Relaxed structures: I4/mmm TiAl3(112) on Pm-3m HoTl(110)

3 cells of TiAl3(112) on 4 of HoTl(110), with [1-10] along [1-10]; the film is strained by −1.6% and −2.2% in the plane and +0.4% along its normal. The learned potential PET-MAD placed the film on the substrate, for up to three pairs of terminations. DFT then relaxed up to 6 Å on each side of the interface, with the rest of the substrate held and the rest of the film rigid, and the same atoms of each slab alone.

The interface (54 Al, 20 Ho, 18 Ti and 20 Tl atoms), relaxed in r2SCAN+rVV10:
112
Lattice="0 5.2765 0 -14.9242 0 0 0 0 38.4" pbc="T T F"
Tl -13.066 2.643 6.684
Tl -9.335 2.643 6.684
Tl -5.604 2.643 6.684
Tl -1.873 2.643 6.684
Ho -11.2 0.007 6.79
Ho -7.469 0.007 6.79
Ho -3.738 0.007 6.79
Ho -0.007 0.007 6.79
Tl -13.062 0.008 9.48
Tl -9.331 0.008 9.48
Tl -5.6 0.008 9.48
Tl -1.869 0.008 9.48
Ho -11.195 2.643 9.487
Ho -7.464 2.643 9.487
Ho -3.733 2.643 9.487
Ho -0.002 2.643 9.487
Ho -11.193 0 12.153
Ho -7.462 0 12.153
Ho -3.731 0 12.153
Ho 0 0 12.153
Tl -13.059 2.638 12.153
Tl -9.328 2.638 12.153
Tl -5.597 2.638 12.153
Tl -1.865 2.638 12.153
Ho -14.902 2.506 14.746
Ho -11.12 2.489 14.75
Ho -3.766 2.482 14.779
Tl -13.048 5.146 14.808
Tl -9.255 5.096 14.783
Tl -5.635 5.095 14.802
Tl -1.837 5.141 14.815
Ho -7.446 2.454 14.953
Tl -13.061 2.33 17.266
Tl -1.755 2.341 17.295
Ho -11.146 4.963 17.423
Ho -3.673 4.978 17.434
Tl -9.369 2.314 17.527
Tl -5.5 2.327 17.581
Ho -14.836 4.966 17.649
Ho -7.496 4.959 17.615
Al -9.753 0.934 20.042
Ti -12.252 2.238 20.024
Al -4.794 0.928 20.13
Ti -7.244 2.249 20.07
Ti -2.265 2.237 20.097
Al -9.761 3.579 20.054
Al -4.788 3.583 20.132
Al -12.46 4.878 20.075
Al -2.278 4.877 20.054
Al -14.778 0.959 20.31
Al -14.781 3.518 20.279
Al -7.341 4.885 20.382
Al -13.296 0.912 22.445
Al -3.356 0.912 22.424
Al -10.835 2.238 22.368
Al -5.84 2.241 22.408
Al -8.346 3.545 22.45
Al -13.301 3.554 22.435
Al -3.356 3.556 22.423
Ti -10.818 4.877 22.371
Al -8.347 0.935 22.451
Al -0.914 2.236 22.473
Ti -5.814 4.879 22.468
Ti -0.891 4.873 22.473
Al -11.89 0.922 24.723
Al -6.915 0.922 24.723
Al -1.94 0.922 24.723
Ti -14.378 2.238 24.721
Ti -9.403 2.238 24.721
Ti -4.428 2.238 24.721
Al -11.889 3.555 24.722
Al -6.915 3.555 24.722
Al -1.94 3.555 24.722
Al -14.381 4.877 24.719
Al -9.406 4.877 24.719
Al -4.431 4.877 24.719
Al -10.472 0.917 27.013
Al -5.497 0.917 27.013
Al -0.522 0.917 27.013
Al -12.963 2.239 27.011
Al -7.989 2.239 27.011
Al -3.014 2.239 27.011
Al -10.472 3.561 27.015
Al -5.498 3.561 27.015
Al -0.523 3.561 27.015
Ti -12.96 4.877 27.012
Ti -7.986 4.877 27.012
Ti -3.011 4.877 27.012
Al -14.024 0.924 29.308
Al -9.05 0.924 29.308
Al -4.075 0.924 29.308
Ti -11.527 2.24 29.323
Ti -6.553 2.24 29.323
Ti -1.578 2.24 29.323
Al -14.024 3.556 29.307
Al -9.049 3.556 29.307
Al -4.074 3.556 29.307
Al -11.564 4.878 29.271
Al -6.589 4.878 29.271
Al -1.614 4.878 29.271
Ti -10.136 4.876 31.531
Ti -5.162 4.876 31.531
Ti -0.187 4.876 31.531
Al -12.564 0.891 31.599
Al -7.59 0.891 31.599
Al -2.615 0.891 31.599
Al -12.563 3.586 31.601
Al -7.588 3.586 31.601
Al -2.614 3.586 31.601
Al -9.985 2.238 31.656
Al -5.011 2.238 31.656
Al -0.036 2.238 31.656

The strained slab of I4/mmm TiAl3(112) alone (54 Al and 18 Ti atoms), relaxed in r2SCAN+rVV10:
72
Lattice="0 5.2765 0 -14.9242 0 0 0 0 25.6" pbc="T T F"
Al -12.282 4.826 6.937
Al -7.307 4.826 6.937
Al -2.332 4.826 6.937
Al -14.679 0.902 7.055
Al -9.704 0.902 7.055
Al -4.73 0.902 7.055
Ti -12.155 2.188 7.137
Ti -7.18 2.188 7.137
Ti -2.205 2.188 7.137
Al -14.679 3.473 7.056
Al -9.704 3.473 7.056
Al -4.73 3.473 7.055
Al -13.245 0.869 9.344
Al -8.27 0.869 9.344
Al -3.296 0.869 9.344
Al -13.245 3.506 9.344
Al -8.271 3.506 9.344
Al -3.296 3.506 9.344
Ti -10.766 4.826 9.316
Ti -5.791 4.826 9.316
Ti -0.817 4.826 9.316
Al -10.74 2.187 9.38
Al -5.765 2.187 9.38
Al -0.791 2.187 9.38
Ti -14.322 2.187 11.65
Ti -9.347 2.187 11.65
Ti -4.373 2.187 11.65
Al -14.325 4.826 11.648
Al -9.35 4.826 11.648
Al -4.375 4.826 11.648
Al -11.834 0.871 11.652
Al -6.859 0.871 11.652
Al -1.885 0.871 11.652
Al -11.833 3.504 11.651
Al -6.859 3.504 11.651
Al -1.884 3.504 11.651
Al -10.416 0.866 13.943
Al -5.441 0.866 13.943
Al -0.467 0.866 13.943
Al -12.908 2.187 13.94
Al -7.933 2.187 13.94
Al -2.958 2.187 13.94
Al -10.416 3.509 13.944
Al -5.442 3.509 13.944
Al -0.467 3.509 13.944
Ti -12.905 4.825 13.942
Ti -7.93 4.825 13.942
Ti -2.955 4.825 13.942
Al -13.969 0.873 16.237
Al -8.994 0.873 16.237
Al -4.019 0.873 16.237
Al -13.968 3.504 16.237
Al -8.993 3.504 16.237
Al -4.019 3.504 16.237
Al -11.508 4.827 16.2
Al -6.533 4.827 16.2
Al -1.558 4.827 16.2
Ti -11.471 2.188 16.252
Ti -6.497 2.188 16.252
Ti -1.522 2.188 16.252
Al -12.508 0.84 18.529
Al -7.534 0.84 18.529
Al -2.559 0.84 18.529
Al -12.507 3.535 18.53
Al -7.533 3.535 18.53
Al -2.558 3.535 18.53
Ti -10.081 4.825 18.461
Ti -5.106 4.825 18.461
Ti -0.131 4.825 18.461
Al -14.904 2.187 18.585
Al -9.93 2.187 18.585
Al -4.955 2.187 18.585
